Sr2SCl2 (P-3m1)

Sr2SCl2 was derived from Ca2SCl2 (P-3m1; itself a constructed crystal) by replacing Ca by Sr.

How was it computed?
We optimised the atoms and lattice with plane-wave HSE06+D3 in VASP, keeping the symmetry. We then ran RPA@r2SCAN (VASP) on the result. For comparison we relaxed it with r2SCAN+D3(BJ) (our DFT code).

Computing times, on virtual CPUs of a shared AMD EPYC server
Method | k-points | One run
HSE06+D3 (VASP) | 4×4×2 | not given
r2SCAN+D3(BJ) (our DFT code) | 7×7×3 | 21 s on 1 CPU
r2SCAN+D3(BJ) (GPAW) | 7×7×3 | not given
TASK (VASP) | 7×7×3 | not given
PBE0 (Quantum ESPRESSO) | 4×4×2 | not given
RPA@r2SCAN (VASP) | n/a | not given
HSE06+BSE (VASP) | 8×8×3 | not given
One run is the wall time to compute the 5-atom cell from scratch, at fixed geometry with those k-points, plus any analysis of its bands, orbitals and charges, which differs between methods. Semilocal runs correct the energies, forces and stresses of HSE06+D3 (VASP) for a coarse k-mesh, and a single run's time leaves them out. The time of a method with +BSE in its name includes its semilocal bands and screening, but not the run whose gap it borrows. The RPA's time for a cell covers about twenty starts of its program, on the primitive cell and several k-meshes, which count as one run.

The formation energy's elemental references include the S8 molecule. The RPA's numerical error is about 5 meV per atom in a crystal with a clear gap and 15 in one without, or at times three times that, so it doesn't resolve smaller differences. HSE06+D3 (VASP): In tests on layered crystals, this functional mostly had a layer's own lattice within 1%, but put the layers 2 to 3% too far apart. The HSE06+D3 k-mesh is coarse, which can put its gap about 0.05 eV off.

Where are the atoms?
The crystal is trigonal, P-3m1 (No. 164), with a = 4.367 Å, c = 8.986 Å. Its sites are S 1a (0, 0, 0); Cl 2d (2/3, 1/3, 0.345); Sr 2d (1/3, 2/3, 0.191). Sr has 3 Cl at 2.88 and 3 S at 3.05 Å.

What does the calculation predict?
Band gap (eV): HSE06+D3 gives 4.89, r2SCAN+D3(BJ) gives 4.24
Formation energy (eV/atom): r2SCAN+D3(BJ) gives −2.736, RPA@r2SCAN gives −2.681
Volume per atom (Å³): HSE06+D3 gives 29.68, r2SCAN+D3(BJ) gives 28.34
Harmonic-mean electron mass (m_e): r2SCAN+D3(BJ) gives 0.579

In HSE06+D3 the gap is indirect; the valence edge is mainly S p; the conduction edge is mainly Sr d. Local-orbital optB88-vdW in the program CP2K disagrees on the harmonic-mean electron mass, giving 0.337 m_e. Excitons were added by the Bethe-Salpeter equation (HSE06+BSE, in VASP), on r2SCAN bands moved rigidly to the gap of HSE06+D3. In tests, such excitons' binding energies lay 10 to 90% above those of published calculations. The ions are held still. In a polar crystal their screening weakens the real binding, at times severalfold if it is well under 1 eV. The equation's k-mesh and limited bands can put its refractive index 5% off, or 10% near the absorption edge. HSE06's gap is often 1 to 3 eV too narrow in a wide-gap crystal, and about 1 eV in a thin film, which puts the excitons too low by as much, and an index up to 15% too high. In HSE06+BSE, the lowest direct exciton's binding energy is 1.06 eV, the lowest bright exciton's energy is 4.17 eV and the mean refractive index at 589 nm is 1.97. The binding energy counts from the smallest direct gap, and that exciton is dark or weak.

What is known of its stability?
At 0 K, HSE06+D3 finds no imaginary vibration at the zone centre.